Relaxed surfaces of VCu3S4 (P-43m)

Miller indices refer to the conventional cell with roughly a = 5.4 Å. A slab's termination, or an adsorbate's site, needn't be the most stable one. Unless it was free, the lattice is the bulk crystal's, which may come from another functional.

A (100) slab (18 Cu, 24 S and 6 V atoms), relaxed in r2SCAN:
48
Lattice="7.6043 0 0 0 7.6043 0 0 0 30.6912" pbc="T T F"
Cu 0 0 7.545
S 0 1.834 8.709
S 3.802 2.014 8.684
S 3.802 5.59 8.684
S 0 5.771 8.709
V 3.802 3.802 9.915
V 0 0 10.023
Cu 1.937 1.878 9.967
Cu 5.668 1.878 9.967
Cu 1.937 5.727 9.967
Cu 5.668 5.727 9.967
S 2.003 3.802 11.218
S 5.601 3.802 11.218
S 1.8 0 11.265
S 5.804 0 11.265
Cu 3.802 3.802 12.631
Cu 0 0 12.682
S 0 1.799 14.087
S 3.802 2.003 14.059
S 3.802 5.602 14.059
S 0 5.805 14.087
Cu 1.909 1.893 15.346
Cu 5.695 1.893 15.346
V 3.802 3.802 15.328
Cu 1.909 5.711 15.346
Cu 5.695 5.711 15.346
V 0 0 15.363
S 1.8 0 16.632
S 5.805 0 16.632
S 2.003 3.802 16.604
S 5.601 3.802 16.604
Cu 3.802 3.802 18.009
Cu 0 0 18.06
S 3.802 2.002 19.426
S 3.802 5.602 19.426
S 0 1.799 19.473
S 0 5.805 19.473
Cu 1.924 1.866 20.724
Cu 5.68 1.866 20.724
V 3.802 3.802 20.668
Cu 1.924 5.739 20.724
Cu 5.68 5.739 20.724
V 0 0 20.776
S 1.788 0 22.008
S 5.817 0 22.008
S 1.968 3.802 21.982
S 5.636 3.802 21.982
Cu 3.802 3.802 23.146

A (100) slab (9 Cu, 12 S and 3 V atoms), relaxed in r2SCAN with the first 8 atoms held:
24
Lattice="5.3771 0 0 0 5.3771 0 0 0 29.275" pbc="T T F"
S 4.105 1.272 12.657
S 1.272 4.105 12.657
V 0 0 13.929
Cu 2.689 0 13.929
Cu 0 2.689 13.929
S 1.272 1.272 15.202
S 4.105 4.105 15.202
Cu 0 0 16.618
S 4.13 1.247 7.31
S 1.247 4.13 7.31
V 0 0 8.547
Cu 2.689 0 8.545
Cu 0 2.689 8.545
S 1.275 1.275 9.84
S 4.102 4.102 9.84
Cu 0 0 11.242
S 4.103 1.274 18.049
S 1.274 4.103 18.049
V 0 0 19.29
Cu 2.689 0 19.341
Cu 0 2.689 19.341
S 1.295 1.295 20.641
S 4.082 4.082 20.641
Cu 0 0 21.801

A (111) slab (12 Cu, 16 S and 4 V atoms), relaxed in r2SCAN with the first 16 atoms held:
32
Lattice="7.6043 0 0 3.8022 6.5855 0 0 0 25.4256" pbc="T T F"
Cu 3.802 0 10.384
Cu 1.901 3.293 10.384
Cu 5.703 3.293 10.384
S 7.604 4.39 11.036
S 2.003 1.156 11.202
S 5.601 1.156 11.202
S 3.802 4.273 11.202
V 3.802 2.195 11.937
Cu 1.901 1.098 13.489
Cu 5.703 1.098 13.489
Cu 3.802 4.39 13.489
S 3.802 2.195 14.14
S 7.604 2.078 14.307
S 5.601 5.547 14.307
S 9.607 5.547 14.307
V 0 0 15.041
S 0 0 6.949
Cu 7.604 2.06 7.629
Cu 5.586 5.556 7.629
Cu 9.623 5.556 7.629
S 5.801 3.349 8.09
S 9.408 3.349 8.09
S 7.604 6.473 8.09
V 7.604 4.39 8.823
Cu 7.604 2.207 16.593
Cu 5.713 5.482 16.593
Cu 9.495 5.482 16.593
S 0 0 17.245
S 5.84 3.372 17.47
S 9.368 3.372 17.47
S 7.604 6.427 17.47
V 7.604 4.39 18.098

A (211) slab (15 Cu, 20 S and 5 V atoms), relaxed in r2SCAN with the first 16 atoms held:
40
Lattice="7.6043 0 0 0 9.3133 0 0 0 24.4383" pbc="T T F"
S 3.802 5.474 10.455
V 0 3.104 10.573
S 0 5.308 10.573
Cu 3.802 7.761 10.573
Cu 1.901 1.552 11.67
Cu 5.703 1.552 11.67
S 2.003 8.579 11.729
S 5.601 8.579 11.729
S 0 2.37 12.65
V 3.802 0 12.768
S 3.802 2.204 12.768
Cu 0 4.657 12.768
S 1.799 5.474 13.924
S 5.805 5.474 13.924
Cu 1.901 7.761 13.866
Cu 5.703 7.761 13.866
S 0 8.999 7.267
S 1.996 5.54 7.367
S 5.608 5.54 7.367
Cu 1.709 7.721 7.682
Cu 5.895 7.721 7.682
V 3.802 6.211 8.351
S 3.802 8.427 8.375
Cu 0 1.338 8.651
S 1.788 2.354 9.528
S 5.817 2.354 9.528
Cu 1.891 4.668 9.454
Cu 5.713 4.668 9.454
V 0 6.198 14.937
S 0 8.461 14.925
S 3.802 8.582 14.856
Cu 3.802 1.571 14.969
Cu 1.913 4.673 16.067
Cu 5.691 4.673 16.067
S 2.027 2.377 16.194
S 5.577 2.377 16.194
Cu 0 7.658 16.942
V 3.802 3.138 17.108
S 0 5.482 17.08
S 3.802 5.279 17.221

A (311) slab (21 Cu, 28 S and 7 V atoms), relaxed in r2SCAN with the first 21 atoms held:
56
Lattice="7.6043 0 0 3.8022 12.6103 0 0 0 25.8219" pbc="T T F"
Cu 3.802 0 10.863
Cu 1.901 6.305 10.863
Cu 5.703 6.305 10.863
V 7.604 4.586 11.673
S 3.802 6.94 11.97
S 2.003 0.604 12.144
S 5.601 0.604 12.144
S 7.604 6.756 12.057
Cu 1.901 2.866 12.484
Cu 5.703 2.866 12.484
Cu 3.802 9.171 12.484
V 3.802 1.146 13.295
S 7.604 3.501 13.591
S 3.802 3.316 13.678
S 5.601 9.775 13.765
S 9.607 9.775 13.765
Cu 7.604 5.732 14.105
Cu 5.703 12.037 14.105
Cu 9.505 12.037 14.105
V 3.802 10.318 14.916
S 3.802 0.061 15.213
S 5.782 11.06 7.324
S 9.427 11.06 7.324
S 7.604 1.815 7.752
Cu 3.802 7.001 7.837
Cu 1.753 0.553 8.025
Cu 5.851 0.553 8.025
V 7.604 11.519 8.41
S 3.802 1.085 8.858
S 5.637 7.517 8.894
S 9.572 7.517 8.894
Cu 5.68 9.81 9.218
Cu 9.529 9.81 9.218
Cu 7.604 3.147 9.463
V 3.802 8.061 10.079
S 7.604 10.384 10.338
S 1.786 4.018 10.508
S 5.818 4.018 10.508
S 3.802 10.213 10.455
S 3.802 12.541 15.295
S 5.805 6.351 15.394
S 9.404 6.351 15.394
Cu 3.802 2.3 15.73
Cu 5.734 8.624 15.736
Cu 9.475 8.624 15.736
V 7.604 6.893 16.577
S 3.802 9.223 16.873
S 7.604 9.036 16.955
S 2.035 2.869 17.068
S 5.569 2.869 17.068
Cu 3.802 11.388 17.144
Cu 1.886 5.137 17.347
Cu 5.719 5.137 17.347
V 3.802 3.456 18.11
S 7.604 5.802 18.442
S 3.802 5.53 18.554
